Relaxed crystal structures

Li3Fe2InO6 (C2/m), relaxed in r2SCAN+U:
{"group": "C2/m", "cell": {"a": 5.247, "b": 9.125, "c": 5.179, "beta": 109.18}, "sites": [["Li", "2a", 0, 0, 0], ["Li", "4g", 0, 0.3212, 0], ["Fe", "4h", 0, 0.166, 0.5], ["In", "2d", 0, 0.5, 0.5], ["O", "4i", 0.2249, 0, 0.7331], ["O", "8j", 0.2497, 0.175, 0.2681]]}

BaFeO3 (R-3m), relaxed in r2SCAN+U:
{"group": "R-3m", "cell": {"a": 5.691, "c": 27.977}, "sites": [["Ba", "6c", 0, 0, 0.2873], ["Ba", "6c", 0, 0, 0.1274], ["Fe", "3a", 0, 0, 0], ["Fe", "6c", 0, 0, 0.4076], ["Fe", "3b", 0, 0, 0.5], ["O", "18h", 0.1481, 0.8519, 0.4589], ["O", "18h", 0.1684, 0.8316, 0.6267]]}

BaFeO3 (C2/m), relaxed in r2SCAN+U:
{"group": "C2/m", "cell": {"a": 9.908, "b": 5.676, "c": 4.778, "beta": 91.74}, "sites": [["Ba", "4i", 0.3331, 0, 0.2493], ["Fe", "2a", 0, 0, 0], ["Fe", "2c", 0, 0, 0.5], ["O", "4i", 0.1489, 0, 0.7653], ["O", "8j", 0.0736, 0.2224, 0.2549]]}

Na4Fe3O8 (R-3m), relaxed in r2SCAN+U:
{"group": "R-3m", "cell": {"a": 5.958, "c": 15.75}, "sites": [["Na", "3a", 0, 0, 0], ["Na", "9e", 0.5, 0, 0], ["Fe", "9d", 0.5, 0, 0.5], ["O", "6c", 0, 0, 0.2434], ["O", "18h", 0.5177, 0.4823, 0.2288]]}

FeVMoO7 (R3), relaxed in r2SCAN+U:
{"group": "R3", "cell": {"a": 5.33, "c": 21.273}, "sites": [["Fe", "3a", 0, 0, 0], ["Mo", "3a", 0, 0, 0.4211], ["V", "3a", 0, 0, 0.5927], ["O", "3a", 0, 0, 0.5068], ["O", "9b", 0.2625, 0.3286, 0.0604], ["O", "9b", 0.7344, 0.6591, 0.9514]]}

FeVWO7 (R3), relaxed in r2SCAN+U:
{"group": "R3", "cell": {"a": 5.348, "c": 21.319}, "sites": [["Fe", "3a", 0, 0, 0], ["W", "3a", 0, 0, 0.4207], ["V", "3a", 0, 0, 0.5925], ["O", "3a", 0, 0, 0.5062], ["O", "9b", 0.2614, 0.3271, 0.0596], ["O", "9b", 0.7371, 0.6591, 0.9509]]}

FeVMoO7 (R3), relaxed in r2SCAN:
{"group": "R3", "cell": {"a": 5.324, "c": 21.261}, "sites": [["Fe", "3a", 0, 0, 0], ["Mo", "3a", 0, 0, 0.4214], ["V", "3a", 0, 0, 0.593], ["O", "3a", 0, 0, 0.5073], ["O", "9b", 0.2615, 0.3282, 0.0606], ["O", "9b", 0.737, 0.6602, 0.952]]}

FeMoO3(AsO4) (R3), relaxed in r2SCAN:
{"group": "R3", "cell": {"a": 5.236, "c": 20.746}, "sites": [["Fe", "3a", 0, 0, 0], ["Mo", "3a", 0, 0, 0.4261], ["As", "3a", 0, 0, 0.5994], ["O", "3a", 0, 0, 0.5151], ["O", "9b", 0.2749, 0.3293, 0.064], ["O", "9b", 0.7118, 0.6621, 0.9522]]}

FeCrVO7 (R3), relaxed in r2SCAN+U:
{"group": "R3", "cell": {"a": 5.21, "c": 20.779}, "sites": [["Fe", "3a", 0, 0, 0], ["Cr", "3a", 0, 0, 0.4206], ["V", "3a", 0, 0, 0.5896], ["O", "3a", 0, 0, 0.5023], ["O", "9b", 0.2633, 0.3439, 0.0617], ["O", "9b", 0.7234, 0.6609, 0.95]]}
